Relaxed structures from a DFT study of these cases:
- H2O adsorbed on a full inhibitor layer of hexamethyldisilazane (bound by SiMe3(NHSiMe3) → Si2C6H18N* + ½ H2; 1.9 per nm²) on bare Ru(0001)
- the reaction C6H18NSi2* + H2O → SiMe3(NHSiMe3) + OH* at a full inhibitor layer of hexamethyldisilazane (bound by SiMe3(NHSiMe3) → Si2C6H18N* + ½ H2; 1.9 per nm²) on bare Ru(0001)

They can include metastable forms and reference structures, such as a clean host or a free molecule. Learned potentials proposed many of the starting structures, and made any amorphous part.

A slab (C18H56N3ORu100Si6), relaxed in r2SCAN+rVV10 with the first 50 atoms held:
184
Lattice="13.485 0 0 -6.7425 11.6784 0 0 0 30" pbc="T T F"
Ru 0 1.557 6
Ru 2.697 1.557 6
Ru 5.394 1.557 6
Ru 8.091 1.557 6
Ru 10.788 1.557 6
Ru -1.349 3.893 6
Ru 1.348 3.893 6
Ru 4.045 3.893 6
Ru 6.742 3.893 6
Ru 9.439 3.893 6
Ru -2.697 6.229 6
Ru 0 6.229 6
Ru 2.697 6.229 6
Ru 5.394 6.229 6
Ru 8.091 6.229 6
Ru -4.046 8.564 6
Ru -1.349 8.564 6
Ru 1.348 8.564 6
Ru 4.045 8.564 6
Ru 6.742 8.564 6
Ru -5.394 10.9 6
Ru -2.697 10.9 6
Ru 0 10.9 6
Ru 2.697 10.9 6
Ru 5.394 10.9 6
Ru 1.348 0.779 8.126
Ru 4.045 0.779 8.126
Ru 6.742 0.779 8.126
Ru 9.439 0.779 8.126
Ru 12.136 0.779 8.126
Ru 0 3.114 8.126
Ru 2.697 3.114 8.126
Ru 5.394 3.114 8.126
Ru 8.091 3.114 8.126
Ru 10.788 3.114 8.126
Ru -1.349 5.45 8.126
Ru 1.348 5.45 8.126
Ru 4.045 5.45 8.126
Ru 6.742 5.45 8.126
Ru 9.439 5.45 8.126
Ru -2.697 7.786 8.126
Ru 0 7.786 8.126
Ru 2.697 7.786 8.126
Ru 5.394 7.786 8.126
Ru 8.091 7.786 8.126
Ru -4.046 10.121 8.126
Ru -1.349 10.121 8.126
Ru 1.348 10.121 8.126
Ru 4.045 10.121 8.126
Ru 6.742 10.121 8.126
Ru 5.397 1.565 10.243
Ru 8.091 1.551 10.236
Ru 10.777 1.556 10.219
Ru 4.058 3.887 10.219
Ru 6.739 3.89 10.248
Ru 2.7 6.231 10.249
Ru 8.094 6.227 10.247
Ru -1.358 8.561 10.208
Ru 1.36 8.564 10.246
Ru -0.004 10.899 10.249
Ru 0.007 1.557 10.252
Ru 2.697 1.551 10.251
Ru -1.356 3.894 10.285
Ru 1.345 3.892 10.258
Ru 9.446 3.892 10.263
Ru -2.69 6.227 10.253
Ru -0.005 6.22 10.268
Ru 5.395 6.222 10.256
Ru -4.047 8.564 10.254
Ru 4.045 8.565 10.261
Ru 6.741 8.567 10.262
Ru -5.398 10.901 10.261
Ru -2.694 10.897 10.258
Ru 2.706 10.898 10.257
Ru 5.396 10.891 10.269
Ru 1.346 0.787 12.29
Ru 4.063 0.774 12.28
Ru 6.75 0.791 12.285
Ru 9.442 0.78 12.34
Ru 12.151 0.782 12.306
Ru 0.034 3.115 12.305
Ru 2.704 3.098 12.329
Ru 8.058 3.126 12.296
Ru 10.757 3.096 12.339
Ru 4.046 5.429 12.311
Ru 6.795 5.446 12.292
Ru 9.419 5.433 12.29
Ru 1.343 5.47 12.292
Ru -2.681 7.788 12.309
Ru 0.022 7.799 12.308
Ru 2.676 7.783 12.282
Ru 5.408 7.769 12.312
Ru 8.086 7.769 12.288
Ru -4.063 10.142 12.342
Ru -1.332 10.122 12.324
Ru 1.353 10.132 12.279
Ru 6.763 10.119 12.299
Ru 5.394 3.109 12.384
Ru -1.344 5.44 12.401
Ru 4.046 10.091 12.391
C -1.44 8.426 13.95
C 10.706 1.313 13.999
C 4.144 3.812 14.003
H 11.813 0.988 14.17
H 3.067 3.413 14.196
H 4.048 4.94 14.215
H -0.376 8.053 14.19
H -1.443 9.481 14.345
H 10.683 2.367 14.388
H 5.68 7.35 14.409
H 0.329 3.012 14.596
H 2.958 9.6 14.652
O -3.88 10.315 14.666
H -3.288 11.085 14.693
H -2.333 5.002 14.834
H 1.77 5.81 14.759
H -4.636 8.041 14.849
H 7.031 9.681 14.802
N 3.788 10.174 14.836
H 0.863 11.221 14.819
N -1.585 5.692 14.932
H 8.902 6.281 14.869
H -4.754 10.667 14.899
H 5.101 0.818 14.984
H 7.034 3.81 14.96
H 4.014 7.091 15.007
Si -2.301 7.305 15.206
Si 9.987 0.138 15.285
C 9.314 7.18 15.338
C 4.996 7.49 15.274
C 8.145 0.114 15.583
H 7.732 1.128 15.564
C -0.051 3.231 15.606
Si 4.881 3.216 15.638
H 3.508 1.196 15.704
H -0.984 2.679 15.741
C 1.255 6.053 15.699
H 1.041 7.125 15.666
H 6.581 11.118 15.741
C 4.588 1.37 15.781
N 6.512 3.727 15.833
C 6.598 10.025 15.754
Si 4.904 9.25 15.863
H 9.452 3.361 16.011
Si -0.291 5.045 15.962
H 5.425 6.843 16.046
H 0.681 2.812 16.304
H 9.017 7.194 16.393
H 1.954 5.877 16.52
H 7.244 9.681 16.567
H 1.193 11.352 16.565
H 4.927 0.986 16.748
H 9.551 5.003 16.652
C 10.748 0.652 16.93
C 9.227 3.988 16.879
C -1.794 8.058 16.855
H -2.229 9.064 16.866
H 11.818 0.456 17.015
H 10.613 1.73 17.034
H 2.839 3.699 16.963
C 3.894 3.971 17.049
H 3.964 5.06 17.048
H -0.715 8.168 16.983
Si 7.406 3.927 17.303
H 7.114 6.378 17.58
C 4.306 9.137 17.639
H 9.82 3.632 17.725
H -2.195 7.517 17.713
H 3.224 8.974 17.683
H 10.243 0.183 17.776
C -0.696 5.117 17.796
H 7.448 1.549 18.024
H 4.242 3.614 18.022
H -1.732 4.85 18.008
H 4.784 8.273 18.109
C 6.959 5.502 18.215
H -0.501 6.093 18.238
H 4.539 10.012 18.243
H -0.059 4.391 18.312
C 7.11 2.488 18.467
H 5.918 5.506 18.545
H 6.058 2.368 18.734
H 7.587 5.621 19.103
H 7.665 2.637 19.398

A slab (C18H56N3ORu100Si6), relaxed in r2SCAN+rVV10 with the first 50 atoms held:
184
Lattice="13.485 0 0 -6.7425 11.6784 0 0 0 30" pbc="T T F"
Ru 0 1.557 6
Ru 2.697 1.557 6
Ru 5.394 1.557 6
Ru 8.091 1.557 6
Ru 10.788 1.557 6
Ru -1.349 3.893 6
Ru 1.348 3.893 6
Ru 4.045 3.893 6
Ru 6.742 3.893 6
Ru 9.439 3.893 6
Ru -2.697 6.229 6
Ru 0 6.229 6
Ru 2.697 6.229 6
Ru 5.394 6.229 6
Ru 8.091 6.229 6
Ru -4.046 8.564 6
Ru -1.349 8.564 6
Ru 1.348 8.564 6
Ru 4.045 8.564 6
Ru 6.742 8.564 6
Ru -5.394 10.9 6
Ru -2.697 10.9 6
Ru 0 10.9 6
Ru 2.697 10.9 6
Ru 5.394 10.9 6
Ru 1.348 0.779 8.126
Ru 4.045 0.779 8.126
Ru 6.742 0.779 8.126
Ru 9.439 0.779 8.126
Ru 12.136 0.779 8.126
Ru 0 3.114 8.126
Ru 2.697 3.114 8.126
Ru 5.394 3.114 8.126
Ru 8.091 3.114 8.126
Ru 10.788 3.114 8.126
Ru -1.349 5.45 8.126
Ru 1.348 5.45 8.126
Ru 4.045 5.45 8.126
Ru 6.742 5.45 8.126
Ru 9.439 5.45 8.126
Ru -2.697 7.786 8.126
Ru 0 7.786 8.126
Ru 2.697 7.786 8.126
Ru 5.394 7.786 8.126
Ru 8.091 7.786 8.126
Ru -4.046 10.121 8.126
Ru -1.349 10.121 8.126
Ru 1.348 10.121 8.126
Ru 4.045 10.121 8.126
Ru 6.742 10.121 8.126
Ru 0.005 1.558 10.239
Ru 5.398 1.569 10.244
Ru 10.782 1.55 10.214
Ru 4.058 3.886 10.225
Ru -2.699 6.234 10.243
Ru 2.702 6.235 10.248
Ru 8.091 6.225 10.239
Ru -4.039 8.561 10.245
Ru -1.36 8.561 10.217
Ru 2.694 1.555 10.26
Ru 8.087 1.556 10.252
Ru -1.354 3.891 10.263
Ru 1.343 3.893 10.253
Ru 6.732 3.893 10.264
Ru 9.44 3.893 10.268
Ru -0.001 6.231 10.256
Ru 5.396 6.227 10.27
Ru 1.356 8.564 10.256
Ru 4.045 8.567 10.268
Ru 6.742 8.568 10.26
Ru -5.398 10.901 10.253
Ru -2.698 10.898 10.254
Ru -0.006 10.902 10.251
Ru 2.706 10.894 10.255
Ru 5.393 10.893 10.265
Ru 4.04 0.749 12.293
Ru 1.357 0.773 12.296
Ru 6.725 0.783 12.281
Ru 9.452 0.771 12.315
Ru 12.153 0.792 12.303
Ru 0.019 3.136 12.301
Ru 2.68 3.104 12.323
Ru 8.067 3.117 12.341
Ru 10.796 3.113 12.326
Ru -1.341 5.415 12.301
Ru 4.041 5.448 12.333
Ru 1.312 5.471 12.293
Ru 6.786 5.476 12.295
Ru 9.452 5.486 12.294
Ru 0.005 7.785 12.326
Ru 2.682 7.774 12.299
Ru 5.41 7.775 12.312
Ru 8.109 7.771 12.297
Ru -1.353 10.134 12.325
Ru 1.362 10.132 12.282
Ru 6.783 10.116 12.297
Ru -4.083 10.153 12.295
Ru 5.358 3.119 12.38
Ru -2.691 7.781 12.368
Ru 4.052 10.094 12.405
C 10.703 1.336 13.974
C 4.053 3.816 13.989
C -1.455 8.536 13.956
H 11.785 0.987 14.19
H 2.954 3.429 14.15
H 3.937 4.948 14.216
H -0.39 8.134 14.185
H -1.373 9.672 14.19
H 10.677 2.371 14.394
H 6.021 7.662 14.471
O 8.287 3.13 14.562
H 8.855 3.917 14.615
H 0.884 10.821 14.665
H 3.111 9.543 14.759
N 3.877 10.219 14.829
H 7.177 10.497 14.889
H 5.411 0.921 14.954
H 7.436 3.401 15.028
H 8.824 7.635 15.049
H -0.33 3.528 15.126
H -2.286 5.668 15.056
Si 9.893 0.137 15.194
H 7.52 0.801 15.248
H 1.5 5.825 15.187
H -4.251 9.323 15.332
H 4.568 7.16 15.383
C 5.479 7.766 15.428
C 1.312 11.537 15.379
H 3.758 0.96 15.546
H 6.189 4.912 15.451
Si -2.241 7.925 15.579
C 4.768 1.35 15.724
Si 4.661 3.206 15.663
C -4.064 8.302 15.679
N -1.865 6.257 15.774
C 6.639 10.602 15.84
H 1.001 7.352 15.885
Si 5.121 9.531 15.902
N 6.173 4.041 15.987
H 6.411 11.664 15.958
C 1.107 6.285 16.102
C -0.575 3.696 16.183
H 6.149 7.332 16.18
H -1.574 3.289 16.363
H 1.108 11.166 16.392
H 8.655 5.719 16.533
Si -0.532 5.515 16.605
H 7.329 10.316 16.639
H 5.095 0.993 16.704
H 2.406 3.353 16.68
H -4.41 8.221 16.716
H 0.129 3.121 16.791
H -1.603 9.979 16.76
C 10.363 0.84 16.877
H 9.94 1.851 16.896
H 9.352 4.143 16.891
H 1.856 6.182 16.89
C 3.407 3.677 16.974
H -0.352 8.765 17.023
C -1.432 8.915 16.953
H 11.435 0.937 17.053
H 3.379 4.755 17.134
C 8.661 4.904 17.262
Si 6.949 4.222 17.558
H 9.915 0.289 17.705
H 7.453 1.794 17.651
H 3.437 9.069 17.688
C 4.476 9.413 17.663
H 3.643 3.198 17.929
H -1.872 8.681 17.925
H 9.091 5.307 18.183
H 5.878 6.37 18.219
H 5.071 8.677 18.211
H 4.533 10.352 18.212
C 7.029 2.53 18.339
C -0.725 5.714 18.456
H 6.046 2.173 18.653
C 6.026 5.394 18.687
H -1.68 5.307 18.796
H -0.677 6.76 18.767
H 5.044 5.01 18.965
H 0.075 5.18 18.978
H 7.665 2.558 19.227
H 6.596 5.554 19.606

A slab (C18H54N3Ru100Si6), relaxed in r2SCAN+rVV10 with the first 50 atoms held:
181
Lattice="13.485 0 0 -6.7425 11.6784 0 0 0 30" pbc="T T F"
Ru 0 1.557 6
Ru 2.697 1.557 6
Ru 5.394 1.557 6
Ru 8.091 1.557 6
Ru 10.788 1.557 6
Ru -1.349 3.893 6
Ru 1.348 3.893 6
Ru 4.045 3.893 6
Ru 6.742 3.893 6
Ru 9.439 3.893 6
Ru -2.697 6.229 6
Ru 0 6.229 6
Ru 2.697 6.229 6
Ru 5.394 6.229 6
Ru 8.091 6.229 6
Ru -4.046 8.564 6
Ru -1.349 8.564 6
Ru 1.348 8.564 6
Ru 4.045 8.564 6
Ru 6.742 8.564 6
Ru -5.394 10.9 6
Ru -2.697 10.9 6
Ru 0 10.9 6
Ru 2.697 10.9 6
Ru 5.394 10.9 6
Ru 1.348 0.779 8.126
Ru 4.045 0.779 8.126
Ru 6.742 0.779 8.126
Ru 9.439 0.779 8.126
Ru 12.136 0.779 8.126
Ru 0 3.114 8.126
Ru 2.697 3.114 8.126
Ru 5.394 3.114 8.126
Ru 8.091 3.114 8.126
Ru 10.788 3.114 8.126
Ru -1.349 5.45 8.126
Ru 1.348 5.45 8.126
Ru 4.045 5.45 8.126
Ru 6.742 5.45 8.126
Ru 9.439 5.45 8.126
Ru -2.697 7.786 8.126
Ru 0 7.786 8.126
Ru 2.697 7.786 8.126
Ru 5.394 7.786 8.126
Ru 8.091 7.786 8.126
Ru -4.046 10.121 8.126
Ru -1.349 10.121 8.126
Ru 1.348 10.121 8.126
Ru 4.045 10.121 8.126
Ru 6.742 10.121 8.126
Ru 0.005 1.558 10.243
Ru 5.397 1.565 10.245
Ru 8.09 1.554 10.24
Ru 10.781 1.553 10.22
Ru 4.054 3.888 10.222
Ru -2.694 6.235 10.248
Ru 2.703 6.232 10.244
Ru 8.093 6.228 10.246
Ru -4.04 8.558 10.248
Ru -1.363 8.561 10.217
Ru 1.358 8.564 10.249
Ru -0.006 10.9 10.248
Ru 2.697 1.554 10.263
Ru -1.354 3.889 10.265
Ru 1.343 3.889 10.255
Ru 6.738 3.892 10.256
Ru 9.443 3.892 10.263
Ru -0.002 6.226 10.255
Ru 5.395 6.221 10.263
Ru 4.047 8.568 10.271
Ru 6.742 8.565 10.267
Ru -5.398 10.899 10.255
Ru -2.697 10.896 10.255
Ru 2.705 10.899 10.257
Ru 5.392 10.893 10.267
Ru 4.045 0.747 12.294
Ru 1.36 0.767 12.296
Ru 6.748 0.796 12.286
Ru 9.447 0.791 12.337
Ru 12.152 0.792 12.308
Ru 0.024 3.132 12.303
Ru 2.686 3.101 12.329
Ru 8.06 3.125 12.295
Ru 10.775 3.114 12.337
Ru -1.339 5.416 12.304
Ru 4.041 5.422 12.315
Ru 6.8 5.444 12.297
Ru 1.319 5.469 12.292
Ru 9.439 5.453 12.305
Ru 0.015 7.785 12.317
Ru 2.664 7.778 12.286
Ru 5.409 7.764 12.33
Ru 8.128 7.773 12.297
Ru -4.08 10.148 12.296
Ru -1.352 10.127 12.329
Ru 1.358 10.135 12.277
Ru 6.79 10.124 12.3
Ru 5.387 3.105 12.376
Ru -2.688 7.781 12.372
Ru 4.035 10.109 12.395
C -1.419 8.509 13.949
C 10.716 1.354 13.999
C 4.101 3.79 13.985
H 11.813 1.01 14.183
H 3.025 3.39 14.19
H 4.008 4.915 14.218
H -0.334 8.136 14.157
H -1.363 9.641 14.201
H 6.045 7.707 14.253
H 10.713 2.398 14.404
H 4.278 7.309 14.582
H 2.984 9.614 14.702
H 0.851 11.17 14.744
H 6.952 3.812 14.807
N 3.806 10.22 14.794
H 7.172 10.127 14.859
H 5.212 0.773 14.972
H -0.055 3.494 14.985
H 1.722 5.892 14.989
C 5.221 7.667 15.018
H -2.11 5.519 15.13
H 8.975 7.389 15.095
Si 9.959 0.169 15.26
C 8.11 0.088 15.507
H 7.673 1.091 15.47
H -4.194 9.07 15.516
H 3.583 1.055 15.593
Si 4.871 3.17 15.606
H 9.188 5.094 15.595
Si -2.097 7.804 15.583
C 4.638 1.319 15.727
N 6.486 3.744 15.714
N -1.58 6.168 15.706
H 5.567 6.888 15.703
H 9.522 3.39 15.835
H 1.264 7.354 15.843
C -3.936 8.036 15.765
Si 5.008 9.351 15.784
C 6.613 10.292 15.791
H 6.494 11.372 15.898
C 1.388 6.274 15.963
C -0.216 3.635 16.062
H -1.174 3.176 16.321
C 9.209 4.302 16.349
Si -0.211 5.452 16.501
H 1.148 11.336 16.491
H 0.569 3.084 16.589
H 7.246 9.938 16.61
H 4.952 0.967 16.715
H 2.187 6.106 16.688
H -4.239 7.84 16.799
H -1.542 9.873 16.787
C 10.613 0.707 16.939
H -0.198 8.744 16.941
C -1.288 8.819 16.938
H 11.698 0.683 17.04
H 2.864 3.662 16.989
C 3.926 3.913 17.046
H 10.298 1.744 17.093
Si 7.503 4.105 17.068
H 9.968 4.566 17.089
H 4.017 5.001 17.057
H 7.136 6.554 17.266
H 3.331 8.712 17.505
C 4.369 9.058 17.519
H 10.174 0.122 17.749
H 7.736 1.769 17.892
C 7.029 5.698 17.936
H -1.651 8.529 17.926
H 4.301 3.535 18.001
H 4.967 8.267 17.981
H 4.428 9.934 18.165
C 7.437 2.723 18.33
H 6 5.677 18.303
C -0.345 5.626 18.361
H 6.429 2.597 18.736
H -1.289 5.219 18.731
H -0.281 6.668 18.683
H 0.469 5.082 18.849
H 7.682 5.871 18.797
H 8.101 2.929 19.174

A slab (C18H54N3Ru100Si6), relaxed in r2SCAN+rVV10 with the first 50 atoms held:
181
Lattice="13.485 0 0 -6.7425 11.6784 0 0 0 30" pbc="T T F"
Ru 0 1.557 6
Ru 2.697 1.557 6
Ru 5.394 1.557 6
Ru 8.091 1.557 6
Ru 10.788 1.557 6
Ru -1.349 3.893 6
Ru 1.348 3.893 6
Ru 4.045 3.893 6
Ru 6.742 3.893 6
Ru 9.439 3.893 6
Ru -2.697 6.229 6
Ru 0 6.229 6
Ru 2.697 6.229 6
Ru 5.394 6.229 6
Ru 8.091 6.229 6
Ru -4.046 8.564 6
Ru -1.349 8.564 6
Ru 1.348 8.564 6
Ru 4.045 8.564 6
Ru 6.742 8.564 6
Ru -5.394 10.9 6
Ru -2.697 10.9 6
Ru 0 10.9 6
Ru 2.697 10.9 6
Ru 5.394 10.9 6
Ru 1.348 0.779 8.126
Ru 4.045 0.779 8.126
Ru 6.742 0.779 8.126
Ru 9.439 0.779 8.126
Ru 12.136 0.779 8.126
Ru 0 3.114 8.126
Ru 2.697 3.114 8.126
Ru 5.394 3.114 8.126
Ru 8.091 3.114 8.126
Ru 10.788 3.114 8.126
Ru -1.349 5.45 8.126
Ru 1.348 5.45 8.126
Ru 4.045 5.45 8.126
Ru 6.742 5.45 8.126
Ru 9.439 5.45 8.126
Ru -2.697 7.786 8.126
Ru 0 7.786 8.126
Ru 2.697 7.786 8.126
Ru 5.394 7.786 8.126
Ru 8.091 7.786 8.126
Ru -4.046 10.121 8.126
Ru -1.349 10.121 8.126
Ru 1.348 10.121 8.126
Ru 4.045 10.121 8.126
Ru 6.742 10.121 8.126
Ru 0.004 1.557 10.243
Ru 5.397 1.565 10.245
Ru 8.09 1.554 10.24
Ru 10.781 1.553 10.22
Ru 4.054 3.888 10.222
Ru -2.694 6.235 10.248
Ru 2.703 6.232 10.244
Ru 8.093 6.228 10.246
Ru -4.04 8.558 10.248
Ru -1.363 8.561 10.217
Ru 1.358 8.564 10.249
Ru -0.006 10.9 10.248
Ru 2.697 1.554 10.263
Ru -1.354 3.889 10.265
Ru 1.344 3.889 10.255
Ru 6.738 3.892 10.256
Ru 9.443 3.892 10.263
Ru -0.001 6.226 10.255
Ru 5.396 6.221 10.263
Ru 4.047 8.568 10.271
Ru 6.742 8.565 10.267
Ru -5.397 10.899 10.255
Ru -2.697 10.896 10.255
Ru 2.705 10.899 10.258
Ru 5.392 10.893 10.267
Ru 4.045 0.746 12.294
Ru 1.36 0.767 12.296
Ru 6.748 0.796 12.287
Ru 9.447 0.791 12.338
Ru 12.152 0.792 12.308
Ru 0.024 3.132 12.303
Ru 2.687 3.101 12.329
Ru 8.061 3.125 12.295
Ru 10.775 3.114 12.337
Ru -1.338 5.416 12.304
Ru 4.042 5.422 12.316
Ru 6.801 5.444 12.297
Ru 1.32 5.469 12.292
Ru 9.439 5.453 12.304
Ru 0.016 7.784 12.318
Ru 2.664 7.777 12.286
Ru 5.409 7.764 12.33
Ru 8.129 7.773 12.297
Ru -4.079 10.147 12.297
Ru -1.351 10.127 12.33
Ru 1.358 10.135 12.277
Ru 6.79 10.124 12.3
Ru 5.388 3.104 12.377
Ru -2.688 7.781 12.373
Ru 4.035 10.108 12.395
C -1.418 8.507 13.949
C 10.716 1.352 14
C 4.103 3.789 13.985
H 11.814 1.011 14.183
H 3.028 3.389 14.191
H 4.009 4.915 14.218
H -0.332 8.136 14.156
H -1.363 9.639 14.202
H 6.05 7.708 14.251
H 10.712 2.397 14.404
H 4.283 7.309 14.578
H 2.987 9.612 14.702
H 0.854 11.165 14.747
H 6.955 3.814 14.804
N 3.809 10.218 14.794
H 7.175 10.127 14.861
H 5.22 0.775 14.972
H -0.041 3.494 14.978
H 1.725 5.897 14.994
C 5.225 7.666 15.016
H -2.104 5.514 15.128
H 8.979 7.382 15.101
Si 9.961 0.167 15.26
C 8.113 0.084 15.509
H 7.674 1.086 15.471
H -4.189 9.064 15.516
H 3.591 1.054 15.596
Si 4.876 3.171 15.606
H 9.192 5.091 15.577
Si -2.092 7.8 15.585
C 4.646 1.32 15.728
N 6.491 3.747 15.712
N -1.574 6.163 15.704
H 5.569 6.885 15.7
H 9.529 3.39 15.833
C -3.931 8.031 15.768
Si 5.011 9.349 15.784
C 6.616 10.289 15.794
H 1.266 7.354 15.856
H 6.498 11.368 15.904
C 1.391 6.273 15.97
C -0.206 3.631 16.055
H -1.166 3.169 16.308
C 9.215 4.306 16.338
Si -0.207 5.446 16.502
H 1.151 11.332 16.493
H 0.576 3.079 16.583
H 7.248 9.931 16.612
H 4.963 0.969 16.716
H 2.191 6.102 16.693
H -4.232 7.838 16.803
H -1.533 9.867 16.791
C 10.616 0.705 16.94
H -0.191 8.735 16.943
C -1.281 8.813 16.939
H 11.702 0.683 17.039
H 2.872 3.658 16.995
C 3.933 3.913 17.048
H 10.3 1.741 17.094
Si 7.512 4.113 17.062
H 9.975 4.578 17.075
H 4.02 5.001 17.058
H 7.146 6.562 17.258
H 3.334 8.705 17.505
C 4.371 9.053 17.519
H 10.179 0.118 17.75
H 7.751 1.779 17.891
C 7.039 5.706 17.929
H -1.645 8.521 17.927
H 4.313 3.537 18.002
H 4.971 8.263 17.98
H 4.429 9.929 18.164
C 7.456 2.735 18.329
H 6.011 5.687 18.297
C -0.349 5.61 18.362
H 6.453 2.61 18.747
H -1.291 5.192 18.727
H -0.296 6.65 18.69
H 7.694 5.879 18.788
H 0.467 5.071 18.851
H 8.13 2.945 19.164

A slab (C12H37N2ORu100Si4), relaxed in r2SCAN+rVV10 with the first 50 atoms held:
156
Lattice="13.485 0 0 -6.7425 11.6784 0 0 0 30" pbc="T T F"
Ru 0 1.557 6
Ru 2.697 1.557 6
Ru 5.394 1.557 6
Ru 8.091 1.557 6
Ru 10.788 1.557 6
Ru -1.349 3.893 6
Ru 1.348 3.893 6
Ru 4.045 3.893 6
Ru 6.742 3.893 6
Ru 9.439 3.893 6
Ru -2.697 6.229 6
Ru 0 6.229 6
Ru 2.697 6.229 6
Ru 5.394 6.229 6
Ru 8.091 6.229 6
Ru -4.046 8.564 6
Ru -1.349 8.564 6
Ru 1.348 8.564 6
Ru 4.045 8.564 6
Ru 6.742 8.564 6
Ru -5.394 10.9 6
Ru -2.697 10.9 6
Ru 0 10.9 6
Ru 2.697 10.9 6
Ru 5.394 10.9 6
Ru 1.348 0.779 8.126
Ru 4.045 0.779 8.126
Ru 6.742 0.779 8.126
Ru 9.439 0.779 8.126
Ru 12.136 0.779 8.126
Ru 0 3.114 8.126
Ru 2.697 3.114 8.126
Ru 5.394 3.114 8.126
Ru 8.091 3.114 8.126
Ru 10.788 3.114 8.126
Ru -1.349 5.45 8.126
Ru 1.348 5.45 8.126
Ru 4.045 5.45 8.126
Ru 6.742 5.45 8.126
Ru 9.439 5.45 8.126
Ru -2.697 7.786 8.126
Ru 0 7.786 8.126
Ru 2.697 7.786 8.126
Ru 5.394 7.786 8.126
Ru 8.091 7.786 8.126
Ru -4.046 10.121 8.126
Ru -1.349 10.121 8.126
Ru 1.348 10.121 8.126
Ru 4.045 10.121 8.126
Ru 6.742 10.121 8.126
Ru 0.002 1.552 10.249
Ru 5.401 1.56 10.242
Ru 10.787 1.557 10.248
Ru 4.059 3.887 10.23
Ru 6.742 3.879 10.246
Ru 9.441 3.892 10.229
Ru 8.095 6.24 10.245
Ru -4.048 8.57 10.241
Ru -1.357 8.565 10.219
Ru 4.045 8.567 10.249
Ru 2.693 1.558 10.254
Ru 8.081 1.553 10.253
Ru -1.348 3.901 10.272
Ru 1.347 3.895 10.268
Ru -2.694 6.237 10.266
Ru 0 6.22 10.272
Ru 2.698 6.228 10.262
Ru 5.386 6.233 10.26
Ru 1.356 8.565 10.25
Ru 6.737 8.566 10.256
Ru -5.395 10.907 10.256
Ru -2.696 10.9 10.26
Ru -0.004 10.904 10.261
Ru 2.7 10.903 10.257
Ru 5.392 10.903 10.252
Ru 4.047 0.746 12.301
Ru 1.353 0.754 12.298
Ru 6.748 0.79 12.3
Ru 9.442 0.76 12.307
Ru 12.134 0.751 12.291
Ru 0.004 3.09 12.322
Ru 2.722 3.116 12.319
Ru 8.125 3.138 12.322
Ru 10.791 3.08 12.271
Ru 4.055 5.449 12.345
Ru 9.398 5.431 12.294
Ru 1.348 5.477 12.306
Ru 6.73 5.494 12.266
Ru -2.69 7.812 12.323
Ru 0.018 7.8 12.31
Ru 2.708 7.804 12.297
Ru 5.396 7.8 12.304
Ru 8.076 7.805 12.297
Ru -4.083 10.147 12.3
Ru -1.353 10.126 12.338
Ru 1.379 10.142 12.297
Ru 4.04 10.126 12.31
Ru 6.75 10.115 12.302
Ru 5.374 3.113 12.356
Ru -1.354 5.452 12.392
C 4.181 3.777 14.028
O 8.959 4.237 14.015
C -1.417 8.414 13.966
H 3.104 3.405 14.216
H -0.329 8.06 14.177
H 0.442 2.892 14.326
H 4.138 4.885 14.297
H -1.428 9.456 14.387
H 6.983 2.426 14.592
H 8.22 4.469 14.602
H -2.562 5.031 14.732
H 1.645 5.398 14.675
H 8.829 6.846 14.75
H -1.252 2.511 14.846
N -1.705 5.597 14.775
H 4.361 0.608 14.918
C -0.311 2.977 15.148
H 9.71 2.15 15.231
Si -2.218 7.262 15.231
H 8.97 0.57 15.484
N 6.671 2.764 15.508
C -4.06 7.349 15.516
H -4.37 8.399 15.526
Si 4.952 2.937 15.564
C 1.144 5.612 15.634
C 4.073 1.292 15.729
H 2.984 1.387 15.707
H 1.079 6.697 15.712
Si -0.492 4.73 15.756
H 0.123 2.338 15.926
C 9.26 1.499 15.987
H 1.821 5.262 16.419
H 9.18 6.919 16.493
H 4.355 0.811 16.67
H 10.025 1.25 16.728
Si 7.789 2.333 16.777
H 4.853 5.04 16.891
C -1.503 7.837 16.874
H 8.928 4.517 16.989
H -0.42 7.753 16.964
H -1.75 8.902 16.951
C 4.553 4.002 17.053
H 3.482 3.988 17.265
H 6.71 0.231 17.519
C -1.047 4.58 17.538
H -2.092 4.264 17.601
C 8.341 3.887 17.665
H -1.967 7.34 17.727
H 5.065 3.644 17.949
C 7.015 1.157 18.014
H -0.446 3.809 18.029
H 7.493 4.483 18.011
H -0.936 5.497 18.113
H 6.137 1.574 18.512
H 8.965 3.656 18.532
H 7.738 0.895 18.791

A molecule (C6H19NSi2), relaxed in r2SCAN+rVV10:
28
C6H19NSi2
Si -1.131 1.087 -0.234
C 0.071 2.336 0.47
H -0.46 3.219 0.833
H 0.634 1.929 1.313
C -2.016 1.802 -1.717
H -1.309 2.096 -2.496
H -2.596 2.685 -1.442
H -2.711 1.078 -2.15
C -2.388 0.669 1.089
H -1.907 0.253 1.977
H -3.107 -0.07 0.727
H -2.947 1.555 1.401
C 1.081 -2.889 -0.858
Si 1.031 -1.205 -0.05
C 2.677 -0.351 -0.307
C 0.739 -1.375 1.79
N -0.272 -0.319 -0.768
H 1.898 -3.494 -0.459
H 1.235 -2.805 -1.937
H 0.15 -3.436 -0.694
H 2.888 -0.218 -1.37
H 2.686 0.639 0.156
H 3.498 -0.927 0.128
H 1.563 -1.917 2.262
H -0.184 -1.92 1.996
H 0.668 -0.403 2.284
H -0.581 -0.682 -1.659
H 0.791 2.661 -0.284
